Relaxed point defects in Cd2ZnS3 (Imm2)

Each is one defect in a periodic cell, named by the atoms that it adds and removes. Nearby atoms may have rearranged, and its site needn't be the most stable one. Unless it was free, the lattice is the bulk crystal's, which may come from another functional.

One S vacancy (Cd16S23Zn8, charge +2), relaxed in r2SCAN:
47
Lattice="8.0262 0 -5.7425 -8.0262 0 -5.7425 0 12.1181 0" pbc="T T T"
S -1.998 4.136 -9.932
S 1.995 4.135 -9.933
S -1.996 7.984 -9.933
S 1.996 7.984 -9.933
Zn -2.603 6.06 -8.958
Zn 2.604 6.059 -8.96
Cd -2.046 1.947 -8.634
Cd 2.045 1.946 -8.634
Cd -2.046 10.173 -8.634
Cd 2.046 10.172 -8.634
S -4.126 6.059 -7.294
S 4.124 6.06 -7.293
S -4.006 1.869 -7.072
S 0 1.898 -7.138
S 4.005 1.869 -7.072
S -4.006 10.25 -7.071
S 0.001 10.222 -7.138
S 4.005 10.25 -7.072
Zn 0 0.001 -5.776
Cd -4.041 4.002 -5.797
Cd 4.039 4.002 -5.796
Cd -4.04 8.117 -5.796
Cd 4.039 8.118 -5.796
Zn -4.004 0.001 -5.695
Zn 4.004 0.001 -5.695
Cd -0.001 3.601 -5.387
Cd 0 8.518 -5.386
S -6.027 0 -4.488
S -1.981 0.001 -4.481
S 1.981 0 -4.481
S 6.027 0.001 -4.489
S -2.073 4.154 -4.191
S 2.071 4.153 -4.191
S -2.071 7.966 -4.19
S 2.07 7.967 -4.191
Zn -1.933 6.059 -2.864
Zn 1.931 6.06 -2.865
Cd -2.02 1.946 -2.848
Cd 2.019 1.945 -2.848
Cd -2.019 10.174 -2.848
Cd 2.02 10.174 -2.848
S -0.001 6.06 -1.594
S 0 1.924 -1.326
S 0.001 10.195 -1.327
Zn 0 0 -0.013
Cd -0.001 4.085 -0.023
Cd 0 8.035 -0.024

One S vacancy (Cd16S23Zn8, charge -2), relaxed in r2SCAN:
47
Lattice="8.0262 0 -5.7425 -8.0262 0 -5.7425 0 12.1181 0" pbc="T T T"
Zn 0.046 0.049 -11.419
Cd 0.004 4.044 -11.427
S -1.886 0.232 -10.05
S 2.024 7.942 -9.982
S -2.048 8.03 -9.959
S 1.921 3.937 -9.775
Zn 1.936 5.981 -8.674
Zn -2.046 6.061 -8.665
Cd 2.064 10.146 -8.653
Cd -1.949 10.239 -8.643
Cd -1.553 2.352 -8.118
Cd 1.433 1.526 -7.972
S -4.078 5.964 -7.362
S -0.055 6.125 -7.395
S 3.946 6.071 -7.353
S -3.98 1.937 -7.126
S 3.957 1.888 -7.12
S 0.058 10.068 -7.093
S 4.102 10.29 -7.079
S -3.954 10.21 -7.045
Cd -0.284 3.813 -6.166
Zn 0.345 0.064 -6.105
Cd 3.916 4.037 -5.78
Cd -3.995 7.983 -5.809
Cd 3.991 8.085 -5.808
Zn -3.964 0.069 -5.738
Cd -0.016 7.969 -5.709
Zn 4.174 0.099 -5.649
Cd -4.138 4 -5.632
S -1.831 0.093 -4.633
S -5.959 0.054 -4.449
S 1.778 4.104 -4.384
S 2.121 12.087 -4.445
S 5.931 4.169 -4.265
S -2.034 4.186 -4.207
S -2.034 7.99 -4.164
S 2.018 7.962 -4.178
Zn 1.954 5.963 -2.956
Cd -1.957 10.268 -2.987
Cd -2.05 1.994 -2.92
Cd 2.028 2.02 -2.927
Zn -2.046 6.048 -2.84
Cd 2.044 10.143 -2.831
S -0.01 6.033 -1.587
S -0.002 1.913 -1.365
S -0.007 10.245 -1.319
Cd -0.018 8.046 -0.018

One S vacancy (Cd16S23Zn8, charge -1, atomic moments summing to 0.5 μB), relaxed in r2SCAN:
47
Lattice="8.0262 0 -5.7425 -8.0262 0 -5.7425 0 12.1181 0" pbc="T T T"
Zn 0.047 0.045 -11.424
Cd 0.005 4.057 -11.439
S -1.919 0.195 -10.081
S 2.019 7.945 -9.958
S -2.049 4.111 -9.937
S -2.039 8.004 -9.946
S 1.936 3.952 -9.791
Zn 1.96 5.984 -8.658
Cd 2.074 10.155 -8.659
Zn -2.045 6.047 -8.646
Cd -1.993 10.212 -8.644
Cd -1.531 2.169 -8.206
Cd 1.415 1.751 -8.053
S -4.079 5.983 -7.36
S 3.997 6.034 -7.369
S -0.042 6.072 -7.381
S -3.915 1.937 -7.121
S 3.898 1.897 -7.125
S 0.045 10.146 -7.113
S 4.093 10.272 -7.072
S -3.998 10.238 -7.048
Cd -0.161 3.794 -6.12
Zn 0.182 0.039 -5.951
Cd -4.019 8.006 -5.809
Cd -0.006 7.994 -5.751
Cd 4.014 8.051 -5.817
Zn -4.003 0.076 -5.72
Zn 4.127 0.085 -5.683
Cd -4.124 4.022 -5.653
Cd 3.974 4.037 -5.748
S -1.877 0.082 -4.591
S 2.062 0.019 -4.479
S -5.996 0.107 -4.392
S 1.834 4.111 -4.361
S -1.989 4.146 -4.267
S -2.024 7.987 -4.204
S 2.019 7.971 -4.21
Cd -1.952 10.219 -2.954
Cd -2.066 2.006 -2.892
Cd 2.052 2.034 -2.894
Zn -2.01 6.037 -2.898
Zn 1.953 5.997 -2.949
Cd 2.021 10.151 -2.873
S -0.011 6.036 -1.594
S -0.002 1.916 -1.362
S 0.008 10.243 -1.311
Cd -0.012 8.042 -0.011

One interstitial S atom (Cd16S25Zn8, charge -2), loosely relaxed in r2SCAN:
49
Lattice="8.0262 0 -5.7425 -8.0262 0 -5.7425 0 12.1181 0" pbc="T T T"
S 2.016 4.141 -9.963
S 2.015 7.943 -9.965
S -1.962 4.139 -9.821
S -1.956 7.938 -9.816
Cd 2.15 1.814 -8.828
Cd 2.136 10.267 -8.834
Zn 2.036 6.043 -8.601
Cd -1.952 10.164 -8.551
Cd -1.952 1.918 -8.546
Zn -1.928 6.038 -8.509
S -4.01 6.04 -7.34
S 0.067 6.041 -7.255
S 4.014 6.038 -7.286
S 0.191 1.966 -7.207
S 0.188 10.129 -7.205
S -4.003 1.868 -7.028
S -4.008 10.206 -7.037
S 4.002 2.068 -6.859
S 3.995 9.991 -6.845
Zn 0.414 12.11 -5.979
Zn 7.606 12.111 -5.96
Cd -4.01 4.061 -5.762
Cd -4.01 8.02 -5.761
Zn 4.008 12.085 -5.807
Cd 0.038 3.993 -5.715
Cd 7.994 3.992 -5.723
Cd 0.039 8.093 -5.724
Cd 7.993 8.088 -5.729
Cd 4.012 4.134 -5.565
Zn -3.906 12.09 -5.635
Cd 4.012 7.926 -5.547
S -6.583 12.113 -4.799
S -1.434 12.097 -4.788
S 2.137 12.103 -4.418
S 5.874 12.103 -4.416
S -2.013 4.131 -4.216
S -2.012 7.944 -4.219
S 1.967 4.132 -4.068
S 1.958 7.945 -4.064
S -4.013 12.067 -3.377
Cd -2.162 1.811 -3.068
Cd -2.162 10.25 -3.054
Zn -2.035 6.039 -2.86
Cd 1.956 1.907 -2.787
Zn 1.934 6.038 -2.768
Cd 1.949 10.174 -2.796
S -0.197 1.961 -1.464
S -0.064 6.039 -1.518
S -0.193 10.133 -1.454

One interstitial S atom (Cd16S25Zn8, charge -1, atomic moments summing to 0.7 μB), loosely relaxed in r2SCAN:
49
Lattice="8.0262 0 -5.7425 -8.0262 0 -5.7425 0 12.1181 0" pbc="T T T"
S 2.047 4.152 -9.984
S 2.045 7.919 -9.987
S -1.918 4.139 -9.896
S -1.916 7.939 -9.897
S 0.715 12.092 -9.681
Cd -1.837 1.892 -8.678
Cd 2.058 1.992 -8.676
Cd 2.05 10.068 -8.661
Cd -1.837 10.185 -8.683
Zn -1.909 6.039 -8.563
Zn 2.049 6.037 -8.601
S -3.943 6.041 -7.327
S 0.072 6.038 -7.284
S 4.024 6.036 -7.288
S -3.902 1.905 -7.142
S -3.903 10.176 -7.148
S 0.076 1.997 -7.005
S 4.028 1.995 -6.995
S 0.068 10.085 -6.998
S 4.024 10.077 -6.981
Zn -3.601 12.098 -5.904
Zn 0.236 12.103 -5.857
Zn 7.723 12.098 -5.916
Cd -3.958 4.031 -5.772
Cd -3.959 8.053 -5.774
Zn 3.885 12.099 -5.845
Cd 0.022 4.084 -5.646
Cd 4.068 4.086 -5.644
Cd 0.017 7.992 -5.644
Cd 4.067 7.981 -5.639
S -1.623 12.106 -4.547
S 5.746 12.1 -4.539
S 2.056 12.1 -4.438
S -2.016 4.143 -4.156
S -2.021 7.946 -4.154
S 2.044 4.143 -4.123
S 2.04 7.933 -4.122
S -4.605 12.08 -3.919
Cd -2.098 1.895 -2.939
Cd 2.049 1.942 -2.855
Cd 2.043 10.137 -2.855
Cd -2.117 10.2 -2.943
Zn -2.017 6.044 -2.824
Zn 2.048 6.037 -2.801
S 0.014 6.04 -1.585
S -0.031 1.91 -1.408
S -0.04 10.172 -1.415
Cd 0.024 4.031 -0.027
Cd 0.022 8.054 -0.032

S in place of one Cd atom (Cd15S25Zn8, charge +4), loosely relaxed in r2SCAN:
48
Lattice="8.0262 0 -5.7425 -8.0262 0 -5.7425 0 12.1181 0" pbc="T T T"
Zn 0.003 11.832 -11.255
S -2.027 8.002 -10.026
S 2.018 8.003 -10.023
Cd -1.918 1.8 -8.562
Cd 1.926 1.794 -8.559
Cd -2.011 10.142 -8.63
Cd 2.011 10.143 -8.625
Zn -1.937 6.412 -8.45
Zn 1.916 6.396 -8.464
S 3.92 6.069 -7.359
S -3.935 6.071 -7.348
S -0.008 6.074 -7.283
S -3.976 1.869 -7.104
S 3.981 1.868 -7.099
S -0.001 10.227 -7.099
S 0.004 1.96 -7.004
S -3.963 10.171 -7.045
S 3.965 10.17 -7.043
Cd -3.936 4.043 -5.906
Cd 3.931 4.046 -5.909
Cd -0.002 4.11 -5.666
Cd -3.908 8.045 -5.69
Cd 3.898 8.039 -5.693
Cd -0.002 8.127 -5.703
Zn -3.928 12.065 -5.747
Zn 0.001 12.09 -5.726
Zn 3.938 12.063 -5.745
S -6.391 4.131 -4.582
S 6.385 4.136 -4.578
S -5.981 0.005 -4.522
S 5.987 0.006 -4.521
S -1.969 12.102 -4.431
S 1.974 12.099 -4.435
S -2.085 4.161 -4.206
S 2.083 4.161 -4.208
S -1.942 7.948 -4.09
S 1.936 7.947 -4.09
Cd -2.167 1.992 -2.988
Cd 2.175 1.989 -2.996
Zn -2.144 6.029 -2.871
Zn 2.131 6.028 -2.865
Cd -2.061 10.142 -2.821
Cd 2.061 10.14 -2.823
S 0.002 5.817 -1.488
S 0 10.198 -1.346
S 0.007 2.316 -1.138
S -0.006 3.998 -0.028
Cd -0.003 8.035 -0.015

S in place of one Cd atom (Cd15S25Zn8, charge +2, atomic moments summing to 1.4 μB), relaxed in r2SCAN:
48
Lattice="8.0262 0 -5.7425 -8.0262 0 -5.7425 0 12.1181 0" pbc="T T T"
Zn -0.001 12.092 -11.474
S -0.001 4.158 -11.045
S -2.007 7.961 -9.992
S 2.005 7.962 -9.993
S -1.737 4.136 -9.921
S 1.735 4.137 -9.921
Cd -2.009 10.122 -8.644
Cd 2.008 10.123 -8.644
Cd -1.969 1.806 -8.541
Cd 1.968 1.807 -8.542
Zn -1.941 6.203 -8.539
Zn 1.939 6.204 -8.539
S -3.981 6.051 -7.372
S 3.978 6.05 -7.372
S -0.001 6.087 -7.265
S -4.027 1.896 -7.089
S 4.025 1.895 -7.089
S -3.998 10.204 -7.084
S -0.001 10.225 -7.107
S 3.997 10.203 -7.084
S -0.001 1.931 -7.002
Cd -3.999 4.06 -5.848
Cd 3.996 4.059 -5.849
Cd -3.991 8.052 -5.769
Cd 3.989 8.051 -5.768
Cd -0.002 4.097 -5.676
Cd -0.001 8.123 -5.721
Zn -4 12.095 -5.741
Zn 0 12.088 -5.725
Zn 3.998 12.093 -5.74
S -6.016 12.106 -4.5
S -2.006 12.109 -4.48
S 2.004 12.108 -4.48
S 6.015 12.106 -4.5
S -2.094 4.137 -4.214
S 2.091 4.137 -4.214
S -2.01 7.978 -4.193
S 2.007 7.978 -4.193
Cd -2.013 1.961 -2.91
Cd 2.011 1.961 -2.911
Zn -2.064 6.058 -2.919
Zn 2.062 6.058 -2.919
Cd -2.022 10.148 -2.875
Cd 2.02 10.148 -2.874
S -0.001 6.164 -1.742
S -0.001 1.841 -1.371
S -0.001 10.22 -1.353
Cd -0.001 8.058 -0.036

S in place of one Cd atom (Cd15S25Zn8, charge +3, atomic moments summing to 0.7 μB), relaxed in r2SCAN:
48
Lattice="8.0262 0 -5.7425 -8.0262 0 -5.7425 0 12.1181 0" pbc="T T T"
S -0.001 3.911 -11.331
Zn 0 12.028 -11.298
S -1.694 3.978 -10.113
S 1.694 3.982 -10.11
S -2.005 7.941 -10.031
S 1.999 7.943 -10.03
Cd -2.013 10.072 -8.621
Cd 2.01 10.074 -8.62
Cd -1.961 1.774 -8.524
Cd 1.963 1.776 -8.526
Zn -1.924 6.235 -8.546
Zn 1.916 6.23 -8.55
S -3.952 6.033 -7.403
S 3.947 6.031 -7.407
S -0.003 6.05 -7.297
S -4.016 1.879 -7.063
S 4.016 1.878 -7.062
S -3.984 10.199 -7.055
S -0.002 10.225 -7.095
S 3.983 10.198 -7.055
S 0.001 1.926 -6.998
Cd -3.985 4.062 -5.855
Cd 3.982 4.062 -5.857
Cd -3.98 8.031 -5.778
Cd 3.974 8.028 -5.781
Cd -0.001 4.082 -5.684
Cd -0.001 8.109 -5.734
Zn -3.959 12.077 -5.708
Zn 0 12.089 -5.717
Zn 3.958 12.076 -5.707
S -5.981 12.068 -4.469
S 5.98 12.067 -4.468
S -1.972 0.035 -4.424
S 1.972 0.034 -4.423
S -2.078 4.169 -4.209
S 2.076 4.17 -4.209
S -2.005 8.017 -4.195
S 2.001 8.018 -4.194
Cd -2.089 2.025 -2.91
Cd 2.09 2.025 -2.912
Zn -2.085 6.102 -2.934
Zn 2.082 6.102 -2.934
Cd -2.041 10.172 -2.85
Cd 2.041 10.171 -2.849
S -0.002 6.246 -1.81
S 0 10.326 -1.35
S 0.001 2.153 -1.01
Cd -0.002 8.128 -0.069

S in place of one Cd atom (Cd15S25Zn8, charge +1, atomic moments summing to 0.7 μB), relaxed in r2SCAN:
48
Lattice="8.0262 0 -5.7425 -8.0262 0 -5.7425 0 12.1181 0" pbc="T T T"
S -0.001 4.177 -10.933
S -1.982 7.95 -9.984
S 1.981 7.95 -9.984
S -1.782 4.131 -9.82
S 1.78 4.132 -9.82
Cd -2.005 10.119 -8.657
Cd 2.003 10.119 -8.657
Cd -1.987 1.796 -8.53
Cd 1.986 1.796 -8.531
Zn -1.964 6.194 -8.514
Zn 1.962 6.194 -8.514
S -4.02 6.062 -7.376
S 4.017 6.062 -7.376
S -0.001 6.094 -7.254
S -4.047 1.904 -7.087
S 4.045 1.903 -7.087
S -4.007 10.214 -7.106
S -0.001 10.224 -7.111
S 4.006 10.213 -7.105
S -0.001 1.926 -7.004
Cd -4.048 4.076 -5.836
Cd 4.044 4.075 -5.837
Cd -4.028 8.064 -5.779
Cd 4.026 8.063 -5.777
Cd -0.002 4.098 -5.669
Cd 0 8.123 -5.708
Zn -4.011 12.098 -5.746
Zn 0 12.087 -5.725
Zn 4.01 12.097 -5.745
S -6.029 12.106 -4.51
S -2.013 12.109 -4.493
S 2.012 12.109 -4.493
S 6.029 12.106 -4.51
S -2.111 4.147 -4.234
S 2.108 4.146 -4.234
S -2.039 7.989 -4.233
S 2.036 7.988 -4.231
Cd -1.973 1.968 -2.911
Cd 1.971 1.968 -2.911
Zn -1.995 6.081 -2.927
Zn 1.992 6.079 -2.926
Cd -1.996 10.141 -2.888
Cd 1.994 10.14 -2.887
S -0.002 6.051 -1.736
S -0.001 1.905 -1.376
S -0.001 10.184 -1.339
Zn 0 0.009 -0.075
Cd -0.001 7.961 -0.106

S in place of one Zn atom (Cd16S25Zn7, charge +4), loosely relaxed in r2SCAN:
48
Lattice="8.0262 0 -5.7425 -8.0262 0 -5.7425 0 12.1181 0" pbc="T T T"
S -0.013 12.114 -11.453
Cd -0.005 4.246 -11.389
Cd -0.002 7.873 -11.388
S -2.059 4.169 -10.001
S 2.049 4.166 -10.002
S -2.057 7.948 -10
S 2.052 7.951 -10.002
Cd 1.915 2.178 -8.553
Zn -2.009 6.059 -8.613
Zn 2.004 6.059 -8.618
Cd -1.921 9.935 -8.552
Cd 1.916 9.938 -8.552
Cd -1.923 2.185 -8.549
S 0 6.059 -7.381
S -3.974 6.06 -7.338
S 3.965 6.059 -7.336
S -3.964 1.94 -7.076
S 3.961 1.935 -7.092
S -3.961 10.179 -7.078
S 3.961 10.18 -7.091
S -0.001 1.911 -7.005
S -0.001 10.206 -7.006
Zn -3.531 0 -6.034
Zn 3.668 12.117 -5.989
Zn 0.028 -0.001 -5.717
Cd -3.92 4.134 -5.728
Cd 0.002 4.141 -5.743
Cd 3.911 4.123 -5.736
Cd -3.918 7.986 -5.729
Cd 0.005 7.977 -5.742
Cd 3.913 7.993 -5.734
S -6.352 0.002 -4.596
S 6.291 0.002 -4.599
S -1.931 0 -4.41
S 1.994 -0.001 -4.422
S -1.957 4.162 -4.142
S 1.955 4.153 -4.136
S -1.955 7.957 -4.143
S 1.958 7.962 -4.136
Cd -2.153 2.013 -2.938
Cd 2.147 2.001 -2.928
Cd -2.154 10.106 -2.939
Cd 2.15 10.113 -2.93
Zn -2.058 6.061 -2.809
Zn 2.052 6.057 -2.816
S -0.004 6.06 -1.621
S -0.003 1.686 -1.168
S -0.003 10.427 -1.174

S in place of one Zn atom (Cd16S25Zn7, charge +3, atomic moments summing to 0.7 μB), loosely relaxed in r2SCAN:
48
Lattice="8.0262 0 -5.7425 -8.0262 0 -5.7425 0 12.1181 0" pbc="T T T"
Cd 0.015 4.228 -11.373
Cd 0.018 7.896 -11.377
S -2.037 4.159 -9.978
S 2.058 4.163 -9.96
S -2.033 7.958 -9.979
S 2.059 7.955 -9.96
Cd -2.022 2.077 -8.595
Cd 1.931 2.101 -8.577
Zn -1.999 6.059 -8.614
Zn 2.014 6.06 -8.582
Cd -2.018 10.039 -8.595
Cd 1.935 10.017 -8.575
S 0.002 6.058 -7.365
S -3.971 6.059 -7.334
S 4.009 6.058 -7.345
S -0.036 1.912 -7.069
S 3.965 1.907 -7.094
S -0.034 10.205 -7.068
S 3.969 10.21 -7.093
S -4.017 1.961 -7.038
S -4.015 10.157 -7.038
Zn -3.834 0 -5.907
Zn -0.025 0 -5.783
Zn 3.871 0 -5.806
Cd 0.015 4.104 -5.763
Cd 3.97 4.102 -5.763
Cd 0.017 8.013 -5.764
Cd 3.974 8.014 -5.764
S -7.854 12.117 -5.788
Cd -3.922 4.14 -5.709
Cd -3.92 7.979 -5.708
S -6.074 -0.001 -4.618
S -1.995 -0.001 -4.459
S 1.937 -0.001 -4.478
S 5.657 -0.001 -4.291
S 1.989 4.156 -4.177
S 1.992 7.959 -4.18
S -1.932 4.149 -4.139
S -1.93 7.97 -4.139
Cd 2.157 1.99 -2.975
Cd 2.163 10.125 -2.979
Cd -2.154 1.985 -2.943
Cd -2.149 10.133 -2.94
Zn -2.011 6.059 -2.818
Zn 2.065 6.059 -2.843
S 0.031 6.059 -1.604
S 0.104 1.692 -1.221
S 0.108 10.423 -1.224

S in place of one Zn atom (Cd16S25Zn7, charge +1, atomic moments summing to 0.7 μB), relaxed in r2SCAN:
48
Lattice="8.0262 0 -5.7425 -8.0262 0 -5.7425 0 12.1181 0" pbc="T T T"
Cd 0 4.129 -11.413
Cd 0.001 7.997 -11.418
S -2.011 4.14 -9.929
S 2.013 4.14 -9.931
S -2.009 7.977 -9.93
S 2.012 7.977 -9.931
Cd -2.027 1.991 -8.571
Cd 2.023 1.999 -8.564
Zn -1.979 6.059 -8.604
Zn 1.982 6.059 -8.605
Cd -2.027 10.126 -8.571
Cd 2.023 10.118 -8.564
S -3.988 6.06 -7.343
S 0.001 6.059 -7.327
S 3.991 6.058 -7.344
S -0.003 1.931 -7.064
S -0.003 10.186 -7.064
S -4.03 1.936 -7.005
S 4.027 1.937 -7.001
S -4.03 10.182 -7.005
S 4.027 10.181 -7.001
Zn 0.002 -0.001 -5.791
Zn -3.963 0 -5.72
Zn 3.971 0 -5.715
Cd -4.003 4.115 -5.728
Cd 0 4.079 -5.743
Cd 4.006 4.117 -5.726
Cd -4.003 8.003 -5.727
Cd 0 8.039 -5.743
Cd 4.008 7.999 -5.726
S -1.954 0 -4.506
S 1.959 0 -4.506
S -5.747 0 -4.287
S 5.767 0 -4.302
S -1.992 4.156 -4.172
S 1.993 4.16 -4.174
S -1.992 7.959 -4.172
S 1.994 7.956 -4.175
Cd -2.194 1.962 -2.974
Cd 2.188 1.965 -2.977
Cd -2.196 10.155 -2.976
Cd 2.19 10.151 -2.979
Zn -2.035 6.058 -2.842
Zn 2.037 6.058 -2.841
S 0 6.06 -1.583
S 0.001 1.761 -1.494
S 0 10.353 -1.498
S 0.037 12.116 -0.387

Cd in place of one S atom (Cd17S23Zn8, charge +2), relaxed in r2SCAN:
48
Lattice="8.0262 0 -5.7425 -8.0262 0 -5.7425 0 12.1181 0" pbc="T T T"
S -1.985 4.138 -9.9
S 1.987 4.141 -9.898
S -1.987 7.979 -9.901
S 1.986 7.976 -9.897
Zn -2.62 6.058 -8.904
Zn 2.626 6.058 -8.9
Cd -2.035 1.93 -8.6
Cd 2.039 1.932 -8.601
Cd -2.037 10.186 -8.602
Cd 2.038 10.186 -8.601
Cd -0.007 6.06 -7.621
S -4.163 6.058 -7.264
S 4.168 6.059 -7.261
S -4.028 1.875 -7.072
S 0.002 1.908 -7.1
S 4.031 1.877 -7.07
S -4.029 10.24 -7.072
S 0 10.206 -7.101
S 4.031 10.242 -7.071
Cd -4.041 3.993 -5.771
Cd 4.042 3.995 -5.768
Cd -4.042 8.122 -5.769
Cd 4.041 8.124 -5.77
Zn -8.025 -0.001 -5.742
Zn 4.013 0 -5.701
Zn -4.012 12.116 -5.701
Zn 0 12.115 -5.747
Cd 0.001 3.825 -5.529
Cd 0 8.289 -5.531
S -6.025 0 -4.475
S -1.99 -0.001 -4.48
S 6.027 -0.001 -4.476
S 1.991 12.117 -4.48
S -2.058 4.153 -4.195
S 2.06 4.153 -4.194
S -2.058 7.964 -4.194
S 2.059 7.962 -4.195
Cd 1.997 1.949 -2.867
Cd -1.995 1.95 -2.867
Zn -1.921 6.058 -2.876
Zn 1.924 6.058 -2.875
Cd -1.995 10.167 -2.868
Cd 1.997 10.165 -2.868
S 0.001 6.06 -1.584
S 0.002 1.922 -1.314
S 0.001 10.195 -1.315
Cd 0.002 4.08 -0.024
Cd 0.001 8.038 -0.023

Cd in place of one S atom (Cd17S23Zn8, charge +4), relaxed in r2SCAN:
48
Lattice="8.0262 0 -5.7425 -8.0262 0 -5.7425 0 12.1181 0" pbc="T T T"
Zn 0.002 12.116 -11.351
S -1.917 4.197 -9.83
S 1.912 4.198 -9.829
Cd 0 6.059 -9.755
S -1.912 7.925 -9.833
S 1.918 7.917 -9.828
Zn -2.844 6.066 -8.864
Zn 2.827 6.054 -8.835
Cd -2.036 1.92 -8.531
Cd 2.036 1.917 -8.532
Cd -2.031 10.202 -8.531
Cd 2.041 10.194 -8.533
S -4.24 6.061 -7.157
S 0 1.914 -7.064
S 4.244 6.057 -7.148
S 0.005 10.202 -7.065
S -4.028 1.887 -7.014
S 4.029 1.886 -7.015
S -4.025 10.228 -7.015
S 4.032 10.23 -7.015
Zn 4.015 -0.001 -5.666
Cd -4.025 3.986 -5.722
Cd 4.02 3.98 -5.718
Cd -4.019 8.132 -5.718
Cd 4.025 8.135 -5.722
Zn -4.013 12.116 -5.667
Zn 0.002 12.117 -5.735
Cd -0.001 3.614 -5.31
Cd 0.001 8.503 -5.31
S -1.996 -0.001 -4.486
S 1.999 12.115 -4.484
S 6.015 0.001 -4.416
S -6.012 12.115 -4.415
S -2.082 4.166 -4.117
S 2.079 4.16 -4.112
S -2.078 7.957 -4.114
S 2.084 7.951 -4.118
Cd -2.071 1.915 -2.866
Cd 2.07 1.907 -2.86
Cd -2.065 10.207 -2.861
Cd 2.075 10.2 -2.865
Zn -1.895 6.061 -2.809
Zn 1.893 6.057 -2.808
S -0.001 6.059 -1.46
S -0.001 1.748 -1.401
S 0.006 10.367 -1.401
Cd -0.009 3.839 -0.238
Cd 0.005 8.278 -0.238

Cd in place of one S atom (Cd17S23Zn8, charge -2), loosely relaxed in r2SCAN:
48
Lattice="8.0262 0 -5.7425 -8.0262 0 -5.7425 0 12.1181 0" pbc="T T T"
Cd 0.041 4.034 -11.414
S 1.912 0.157 -10.091
S 2.002 7.897 -10.038
S -2.065 8.143 -9.883
S 1.946 3.994 -9.763
Cd 1.994 10.104 -8.817
Cd -2.171 2.176 -8.616
Zn 1.934 6.016 -8.634
Zn -2.052 6.165 -8.628
Cd -1.921 10.373 -8.467
Cd 1.558 1.972 -7.813
S -0.064 6.1 -7.385
S 3.966 6.115 -7.357
S -4.02 6.04 -7.291
S -4.326 2.011 -7.071
S 0.143 9.881 -7.05
S 3.973 10.258 -7.134
S 4.067 1.993 -7.012
S -3.969 10.273 -6.935
Cd -0.935 1.032 -6.639
Zn 1.234 11.84 -6.356
Cd 0.003 3.768 -6.26
Zn 4.194 0.05 -5.763
Cd 4.007 8.108 -5.768
Zn -7.97 0.054 -5.744
Zn -4.191 0.153 -5.663
Cd 3.868 4.15 -5.727
Cd -3.943 8.037 -5.748
Cd 7.933 8.059 -5.736
Cd -4.112 4.066 -5.615
Cd 0.013 7.838 -5.608
S -2.149 0.142 -4.466
S 6.096 0.054 -4.505
S -1.934 4.235 -4.326
S 5.939 4.289 -4.266
S 2.306 12.027 -4.315
S 1.841 4.242 -4.244
S 2.054 7.938 -4.127
S -2.009 8.013 -4.106
Cd 1.834 2.067 -3.006
Cd -2.099 2.148 -2.925
Zn -2.033 6.025 -2.862
Cd -1.995 10.274 -2.921
Zn 1.995 6.017 -2.794
Cd 2.088 10.059 -2.758
S -0.04 6.041 -1.539
S -0.092 1.941 -1.37
S -0.001 10.233 -1.336

Cd in place of one S atom (Cd17S23Zn8, charge -4), relaxed in r2SCAN:
48
Lattice="8.0262 0 -5.7425 -8.0262 0 -5.7425 0 12.1181 0" pbc="T T T"
S 1.982 7.977 -9.924
S -1.994 8.096 -9.844
Cd -1.179 2.161 -8.864
Zn 1.914 6.036 -8.596
Zn -1.911 6.097 -8.596
Cd 1.855 10.125 -8.534
Cd -1.901 10.339 -8.501
Cd 1.593 2.008 -8.433
S -0.002 5.886 -7.263
S -3.953 6.09 -7.328
S 3.945 6.105 -7.324
S 4.009 1.965 -7.086
S 3.917 10.145 -7.022
S -4.01 10.193 -7.028
S -4.168 1.913 -6.923
S 0.012 10.437 -6.854
Cd -1.581 1.215 -6.335
Zn 0.915 0.674 -6.24
Cd 0.216 3.377 -6.214
Cd -0.022 8.058 -5.952
Zn 4.066 0.036 -5.802
Cd -7.977 4.066 -5.718
Cd -3.881 4.105 -5.696
Cd 3.863 4.077 -5.742
Cd -3.988 8.032 -5.697
Cd 7.987 8.061 -5.716
Zn -4.306 12.083 -5.654
Cd 4.008 8.015 -5.647
S 5.999 12.09 -4.579
S -6.221 12.018 -4.46
S 5.948 4.347 -4.357
S 2.231 12.115 -4.337
S -5.932 4.202 -4.245
S -1.862 4.21 -4.203
S -1.968 7.918 -4.182
S 1.941 7.932 -4.189
S -2.475 12.071 -4.189
S 1.924 4.215 -4.148
Cd -2.053 2.094 -2.871
Cd 2.04 2.06 -2.888
Cd 2.051 10.083 -2.892
Zn -2.053 6.013 -2.827
Zn 2.026 6.06 -2.809
Cd -2.104 10.026 -2.832
S -0.007 6.087 -1.553
S -0.011 1.911 -1.361
S -0.015 10.165 -1.408
Zn -0.07 12.082 -0.063

Cd in place of one S atom (Cd17S23Zn8, charge +3, atomic moments summing to 0.5 μB), relaxed in r2SCAN:
48
Lattice="8.0262 0 -5.7425 -8.0262 0 -5.7425 0 12.1181 0" pbc="T T T"
Zn 0.001 -0.001 -11.432
S -1.957 4.186 -9.856
S 1.961 4.184 -9.858
S -1.96 7.932 -9.858
S 1.959 7.931 -9.856
Zn -2.794 6.059 -8.854
Zn 2.794 6.057 -8.854
Cd 0 6.058 -8.714
Cd -2.042 1.931 -8.587
Cd 2.046 1.93 -8.587
Cd -2.045 10.186 -8.587
Cd 2.044 10.186 -8.587
S -4.253 6.058 -7.191
S 4.254 6.058 -7.191
S 0.002 1.899 -7.106
S 0 10.218 -7.106
S -4.023 1.873 -7.049
S 4.027 1.874 -7.048
S -4.025 10.243 -7.048
S 4.025 10.244 -7.048
Cd -4.028 3.979 -5.755
Cd 4.031 3.979 -5.753
Cd -4.03 8.137 -5.753
Cd 4.029 8.138 -5.755
Zn -4.002 -0.001 -5.676
Zn 0.001 -0.001 -5.744
Zn 4.004 0 -5.675
Cd 0.002 3.685 -5.43
Cd -0.001 8.431 -5.43
S -6.015 -0.001 -4.453
S -1.985 -0.001 -4.47
S 1.987 -0.001 -4.47
S 6.017 0 -4.453
S -2.066 4.153 -4.17
S 2.069 4.153 -4.169
S -2.067 7.963 -4.169
S 2.067 7.963 -4.17
Zn -1.888 6.058 -2.866
Zn 1.889 6.058 -2.866
Cd -2.014 1.937 -2.846
Cd 2.017 1.935 -2.846
Cd -2.016 10.181 -2.846
Cd 2.016 10.18 -2.846
S 0.001 6.058 -1.55
S 0.002 1.878 -1.316
S 0.001 10.238 -1.316
Cd 0.002 4.02 -0.085
Cd 0 8.096 -0.085
